Relaxed surfaces of Sr2CaWO6 (I4/m)

Miller indices refer to the conventional cell with roughly a = 5.8 Å, c = 8.4 Å. A slab's termination, or an adsorbate's site, needn't be the most stable one. Unless it was free, the lattice is the bulk crystal's, which may come from another functional.

A (110) slab (3 Ca, 18 O, 6 Sr and 3 W atoms), relaxed in r2SCAN with the first 10 atoms held:
30
Lattice="5.8315 0 0 -0.154 5.8294 0 0 0 26.2764" pbc="T T F"
O 4.128 4.239 11.769
Ca 0 0 12.288
O 4.219 1.571 12.288
W 2.839 2.915 12.288
O 1.459 4.259 12.288
O 1.549 1.591 12.806
O 3.201 3.286 14.136
Sr 2.916 0 14.322
Sr -0.077 2.915 14.322
O 5.315 5.458 14.508
O 1.069 1.098 7.429
Ca 2.767 2.841 8.116
O 4.392 4.51 8.446
W 0.042 0.043 8.461
O 4.434 1.296 8.577
O 1.178 4.466 8.577
O 0.478 0.491 10.173
Sr 5.694 2.947 10.223
Sr 2.795 5.77 10.223
O 2.503 2.57 10.413
O 1.299 1.333 15.951
O 4.455 1.345 16.311
O 1.227 4.489 16.311
Ca 2.873 2.95 16.411
W 5.652 5.803 16.376
O 4.388 4.505 16.904
Sr 2.789 0.213 18.175
O 0.294 0.302 18.234
Sr 0.139 2.793 18.175
O 2.451 2.517 18.56

A (101) slab (6 Ca, 36 O, 12 Sr and 6 W atoms), relaxed in r2SCAN with the first 22 atoms held:
60
Lattice="5.8315 0 0 -0.154 10.0099 0 0 0 29.6167" pbc="T T F"
Ca 2.993 1.61 12.439
Ca 0 6.615 12.439
O 1.444 0.262 13.43
O 4.282 5.267 13.43
Sr 0.077 3.264 13.624
Sr 2.916 8.269 13.624
O 4.605 0.695 13.716
O 1.613 5.7 13.716
O 2.631 3.198 14.034
O 5.469 8.203 14.034
W 2.993 4.918 14.808
W 0 9.923 14.808
O 0.516 1.632 15.583
O 3.355 6.637 15.583
O 4.373 4.135 15.901
O 1.38 9.14 15.901
Sr 3.07 1.566 15.993
Sr 0.077 6.571 15.993
O 1.703 4.568 16.187
O 4.542 9.573 16.187
Ca 0.154 3.22 17.178
Ca 2.993 8.225 17.178
Ca -0.009 9.954 7.868
O 1.903 9.537 8.737
O 1.474 3.626 8.83
O 4.524 8.591 8.85
O 2.391 6.809 8.986
O 5.472 1.622 9.053
O 4.597 4.305 9.101
Sr -0.03 6.51 9.173
Sr 3.035 1.798 9.301
W 2.879 8.306 9.923
W 0.082 3.335 9.965
O 0.49 4.903 11.016
O 3.278 9.901 10.983
Sr 3 4.949 11.086
O 4.03 7.282 11.117
O 1.349 8 11.08
O 1.293 2.313 11.162
Sr 0.061 0.084 11.299
O 4.485 2.808 11.285
O 1.501 7.027 18.332
Sr 0.093 9.752 18.317
O 4.636 1.835 18.537
O 1.955 2.553 18.5
Sr 2.985 4.887 18.531
O 4.693 7.522 18.454
O 5.495 4.932 18.6
O 2.553 9.944 18.634
W 3.106 1.529 19.694
W 0.072 6.5 19.652
Sr 2.95 8.038 20.316
Sr 0.184 3.326 20.444
O 1.389 5.531 20.515
O 3.594 3.026 20.631
O 0.514 8.213 20.564
O 1.461 1.245 20.767
O 4.511 6.21 20.787
O 4.082 0.298 20.88
Ca 0.009 9.891 21.749

A (100) slab (4 Ca, 24 O, 8 Sr and 4 W atoms), relaxed in r2SCAN with the first 16 atoms held:
40
Lattice="5.754 0 0 0 8.3551 0 0 0 26.437" pbc="T T F"
W 2.877 0 11.78
O 2.877 1.926 11.78
Sr 0 2.089 11.78
Ca 2.877 4.178 11.78
Sr 0 6.266 11.78
O 2.877 6.429 11.78
O 1.203 0 12.72
O 4.814 4.178 12.983
O 3.817 0 13.454
O 1.674 4.178 13.717
Ca 0 0 14.657
Sr 2.877 2.089 14.657
O 0 2.251 14.657
W 0 4.178 14.657
O 0 6.104 14.657
Sr 2.877 6.266 14.657
O 1.14 4.178 7.723
O 3.603 0 7.882
Ca 5.548 0 8.792
Sr 2.805 1.937 8.833
Sr 2.805 6.418 8.833
W 0.008 4.178 9.086
O 5.669 2.27 9.18
O 5.669 6.085 9.18
O 3.883 4.178 9.304
O 1.833 0 10.167
O 0.919 4.178 10.678
O 4.518 0 10.833
O 4.113 4.178 15.604
O 1.958 0 15.759
O 1.044 4.178 16.27
O 4.748 0 17.133
O 2.962 1.907 17.257
O 2.962 6.448 17.257
W 2.869 0 17.351
Sr 0.072 2.24 17.604
Ca 3.083 4.178 17.645
Sr 0.072 6.115 17.604
O 5.028 4.178 18.555
O 1.737 0 18.714

A (114) slab (6 Ca, 36 O, 12 Sr and 6 W atoms), relaxed in r2SCAN with the first 25 atoms held:
60
Lattice="8.1373 0 0 4.0687 9.147 0 0 0 27.249" pbc="T T F"
O 4.069 2.936 11.416
O 9.986 6.974 11.509
O 7.618 5.791 12.116
Sr 2.034 1.052 12.201
Sr 6.103 1.052 12.201
O 4.588 5.46 12.286
O 2.22 4.277 12.893
O 8.137 8.315 12.986
W 4.069 3.816 13.13
Ca 8.137 3.816 13.13
O 4.069 8.464 13.275
O 5.917 3.354 13.367
O 3.55 2.171 13.974
O 8.656 1.841 14.144
Sr 6.103 6.58 14.059
Sr 10.172 6.58 14.059
O 6.289 0.658 14.751
O 4.069 4.696 14.844
Ca 4.069 0.196 14.988
W 8.137 0.196 14.988
O 8.137 4.844 15.133
O 5.917 8.882 15.225
O 3.55 7.699 15.833
Sr 2.034 2.96 15.917
Sr 6.103 2.96 15.917
O 8.046 0.677 7.964
O 8.72 3.494 8.564
Sr 5.827 8.275 8.809
Sr 10.501 8.154 8.896
W 8.142 1.963 9.313
O 6.281 2.425 9.3
O 4.18 6.529 9.251
Ca 4.107 1.893 9.486
O 1.946 1.442 9.611
O 8.039 6.58 9.573
Sr 6.132 4.789 10.322
O 8.651 9.083 10.348
Sr 9.934 4.661 10.411
O 7.724 0.302 10.493
O 8.27 2.844 11.109
O 6.283 7.914 11.159
Ca 4.075 7.388 11.341
W 8.12 7.425 11.281
O 8.53 7.31 15.799
O 6.23 6.062 16.634
O 8.134 1.042 16.78
Ca 4.06 5.655 16.844
W 8.145 5.692 16.909
O 10.006 5.372 16.986
O 4.074 0.854 17.099
O 4.198 3.508 17.537
Sr 9.942 8.448 17.512
O 7.768 3.971 17.636
Sr 6.352 8.46 17.573
O 8.15 6.885 18.327
O 2.288 1.574 18.831
W 4.092 2.166 18.753
Ca 8.08 2.153 18.759
O 5.822 1.424 18.929
O 4.081 3.011 20.263

A (114) slab (6 Ca, 36 O, 12 Sr and 6 W atoms), relaxed in r2SCAN with the first 24 atoms held:
60
Lattice="8.1373 0 0 4.0687 9.147 0 0 0 26.5492" pbc="T T F"
O 7.618 0.264 11.332
Sr 6.103 4.672 11.416
Sr 10.172 4.672 11.416
O 8.656 9.08 11.501
O 6.289 7.897 12.109
O 8.137 2.788 12.201
Ca 4.069 7.435 12.346
W 8.137 7.435 12.346
O 4.069 2.936 12.49
O 9.986 6.974 12.583
O 7.618 5.791 13.19
Sr 2.034 1.052 13.275
Sr 6.103 1.052 13.275
O 4.588 5.46 13.36
O 2.22 4.277 13.967
O 8.137 8.315 14.059
W 4.069 3.816 14.204
Ca 8.137 3.816 14.204
O 4.069 8.464 14.348
O 5.917 3.354 14.441
O 3.55 2.171 15.048
Sr 6.103 6.58 15.133
Sr 10.172 6.58 15.133
O 8.656 1.841 15.218
Sr 5.756 2.497 8.031
O 5.925 5.1 8.245
O 10.508 5.932 8.285
O 4.62 7.373 8.364
O 4.418 0.554 8.631
Ca 8.243 5.429 8.586
O 7.769 1.187 8.78
W 4.14 5.656 8.779
O 3.861 3.794 9.062
Sr 10.276 8.417 9.523
Sr 6.427 8.568 9.506
O 8.527 3.677 9.747
Ca 4.021 1.907 10.438
W 8.097 1.934 10.444
O 6.203 2.457 10.437
O 8.123 6.587 10.52
O 4.101 5.97 10.574
O 1.804 1.504 10.67
O 6.333 0.6 15.879
O 4.083 4.664 16.029
O 8.105 5.281 15.975
Ca 4.116 0.197 16.112
W 8.177 0.17 16.105
O 6.003 8.795 16.112
O 3.679 7.574 16.802
Sr 5.779 2.683 17.044
Sr 1.93 2.834 17.026
O 8.345 7.457 17.487
O 8.506 0.917 17.769
W 8.066 5.595 17.771
O 3.719 1.551 17.918
Ca 3.963 5.822 17.963
O 7.586 3.878 18.185
O 9.835 5.32 18.264
O 6.281 6.151 18.305
Sr 6.45 8.754 18.518

A (110) slab (5 Ca, 30 O, 10 Sr and 5 W atoms), relaxed in r2SCAN with the first 20 atoms held:
50
Lattice="5.8315 0 0 -0.154 5.8294 0 0 0 34.4138" pbc="T T F"
O 3.201 3.286 14.136
Sr 2.916 0 14.322
Sr -0.077 2.915 14.322
O 5.315 5.458 14.508
O 1.29 1.324 15.837
W 0 0 16.356
O 4.451 1.344 16.356
Ca 2.839 2.915 16.356
O 1.226 4.485 16.356
O 4.388 4.505 16.875
O 0.362 0.372 18.205
Sr 2.916 0 18.391
Sr -0.077 2.915 18.391
O 2.477 2.543 18.576
O 4.128 4.239 19.906
Ca 0 0 20.425
O 4.219 1.571 20.425
W 2.839 2.915 20.425
O 1.459 4.259 20.425
O 1.549 1.591 20.944
O 1.091 1.12 7.476
Ca 2.774 2.848 8.113
W 0.051 0.052 8.487
O 4.402 4.52 8.455
O 4.442 1.307 8.587
O 1.19 4.475 8.587
O 0.468 0.48 10.206
Sr 5.696 2.955 10.227
Sr 2.804 5.772 10.227
O 2.5 2.567 10.411
O 4.14 4.251 11.745
O 4.225 1.58 12.311
W 2.831 2.906 12.271
O 1.468 4.265 12.311
Ca 5.676 5.828 12.352
O 1.555 1.596 12.8
O 3.202 3.287 22.266
Sr 2.905 0.007 22.439
Sr -0.07 2.904 22.439
O 5.31 5.452 22.642
O 1.298 1.333 24.076
O 4.455 1.345 24.44
O 1.227 4.489 24.44
Ca 2.874 2.951 24.542
W 5.65 5.801 24.507
O 4.388 4.505 25.042
Sr 2.787 0.213 26.302
Sr 0.14 2.792 26.302
O 0.296 0.304 26.363
O 2.451 2.517 26.688
